Relaxed structures: bilayer ZrTiSe4

The layers stand free in vacuum.

One layer alone (4 Se, 1 Ti and 1 Zr atoms), relaxed in r2SCAN+rVV10:
6
Lattice="3.675 0 0 0 6.3704 0 0 0 25.92" pbc="T T F"
Se 1.837 0.971 14.506
Se 0 4.311 14.458
Zr 1.837 3.17 16.024
Ti 0 6.355 16.022
Se 1.837 5.371 17.54
Se 0 2.029 17.588
